Relaxed surfaces of Cu3AsTe4 (I-42m)

Miller indices refer to the conventional cell with roughly a = 6.0 Å, c = 11.9 Å. A slab's termination, or an adsorbate's site, needn't be the most stable one. Unless it was free, the lattice is the bulk crystal's, which may come from another functional.

A (112) slab (3 As, 9 Cu and 12 Te atoms), relaxed in RPBE with the first 12 atoms held:
24
Lattice="7.4451 0 0 0 8.6568 0 0 0 22.2302" pbc="T T F"
As 7.31 0 5.633
Cu 3.588 2.112 6.312
Cu 3.588 6.544 6.312
Cu 7.33 4.328 6.365
Te 2.411 4.328 6.504
Te 2.29 0 6.772
Te 6.074 2.13 6.773
Te 6.074 6.527 6.773
Cu 2.412 0 9.402
Cu 6.135 2.164 9.402
As 2.412 4.328 9.402
Cu 6.135 6.493 9.402
Te 4.904 0 10.159
Te 1.123 2.092 10.34
Te 1.123 6.565 10.34
Te 4.992 4.328 10.353
As 4.868 0 12.888
Cu 1.178 2.175 12.963
Cu 4.869 4.328 12.997
Cu 1.178 6.482 12.963
Te 7.379 4.328 13.622
Te 7.427 0 13.756
Te 3.618 2.18 13.9
Te 3.618 6.477 13.9

A (112) slab with H added as an adsorbate (3 As, 9 Cu, 1 H and 12 Te atoms), relaxed in RPBE with the first 12 atoms held:
25
Lattice="7.4451 0 0 0 8.6568 0 0 0 22.2302" pbc="T T F"
As 7.31 0 5.633
Cu 3.588 2.112 6.312
Cu 3.588 6.544 6.312
Cu 7.33 4.328 6.365
Te 2.411 4.328 6.504
Te 2.29 0 6.772
Te 6.074 2.13 6.773
Te 6.074 6.527 6.773
Cu 2.412 0 9.402
Cu 6.135 2.164 9.402
As 2.412 4.328 9.402
Cu 6.135 6.493 9.402
Te 4.908 0 10.153
Te 4.969 4.328 10.299
Te 1.129 2.094 10.351
Te 1.129 6.563 10.351
As 4.918 0 12.898
Cu 4.809 4.328 12.949
Cu 1.284 2.117 12.983
Cu 1.284 6.54 12.983
Te 7.416 4.328 13.585
Te 0.027 0 13.785
Te 3.685 2.174 13.944
Te 3.685 6.482 13.944
H 7.332 4.328 15.268

A (112) slab with H added as an adsorbate (3 As, 9 Cu, 1 H and 12 Te atoms), relaxed in RPBE with the first 12 atoms held:
25
Lattice="7.4451 0 0 0 8.6568 0 0 0 22.2302" pbc="T T F"
As 7.31 0 5.633
Cu 3.588 2.112 6.312
Cu 3.588 6.544 6.312
Cu 7.33 4.328 6.365
Te 2.411 4.328 6.504
Te 2.29 0 6.772
Te 6.074 2.13 6.773
Te 6.074 6.527 6.773
Cu 2.412 0 9.402
Cu 6.135 2.164 9.402
As 2.412 4.328 9.402
Cu 6.135 6.493 9.402
Te 4.905 0 10.128
Te 4.976 4.329 10.273
Te 1.134 2.11 10.383
Te 1.134 6.547 10.383
Cu 4.447 4.328 12.815
As 5.02 8.656 12.845
Cu 1.384 2.225 13.002
Cu 1.384 6.435 13.004
H 6.294 4.336 13.284
Te 0.167 0.001 13.607
Te 3.78 2.114 13.985
Te 3.78 6.542 13.987
Te 0.353 4.33 14.15

A (112) slab with CO added as an adsorbate (3 As, 1 C, 9 Cu, 1 O and 12 Te atoms), relaxed in RPBE with the first 12 atoms held:
26
Lattice="7.4451 0 0 0 8.6568 0 0 0 22.2302" pbc="T T F"
Te 3.631 2.188 5.85
Te 3.631 6.469 5.85
Te 7.441 0 5.961
Te 7.389 4.328 6.138
As 4.884 0 6.84
Cu 1.186 2.169 6.78
Cu 4.88 4.328 6.777
Cu 1.186 6.488 6.78
Te 1.115 2.079 9.402
Te 5.017 4.328 9.425
Te 1.115 6.577 9.402
Te 4.918 0 9.563
Cu 6.147 2.171 10.332
Cu 6.153 6.485 10.347
Cu 2.4 8.655 10.284
As 2.435 4.323 10.379
Te 2.312 0.155 12.922
Te 5.994 2.135 12.951
Te 6.068 6.541 12.97
Te 2.435 4.351 13.194
Cu 7.33 4.31 13.297
Cu 3.539 6.634 13.317
As 7.329 0.041 14.057
Cu 3.605 2.155 14.104
C 3.608 2.07 15.959
O 3.617 2.018 17.109

A (112) slab with CO added as an adsorbate (3 As, 1 C, 9 Cu, 1 O and 12 Te atoms), relaxed in RPBE with the first 12 atoms held:
26
Lattice="7.4451 0 0 0 8.6568 0 0 0 22.2302" pbc="T T F"
Te 3.631 2.188 5.85
Te 3.631 6.469 5.85
Te 7.441 0 5.961
Te 7.389 4.328 6.138
As 4.884 0 6.84
Cu 1.186 2.169 6.78
Cu 4.88 4.328 6.777
Cu 1.186 6.488 6.78
Te 1.115 2.079 9.402
Te 5.017 4.328 9.425
Te 1.115 6.577 9.402
Te 4.918 0 9.563
Cu 2.392 0 10.308
Cu 6.149 2.18 10.322
Cu 6.149 6.477 10.322
As 2.402 4.328 10.38
Te 2.305 0 12.949
Te 6.115 2.17 12.945
Te 6.115 6.486 12.945
Te 2.353 4.328 13.202
Cu 3.616 2.134 13.359
Cu 3.616 6.523 13.359
As 7.302 0 14.067
Cu 7.303 4.328 14.055
C 7.166 4.328 15.911
O 7.08 4.328 17.058
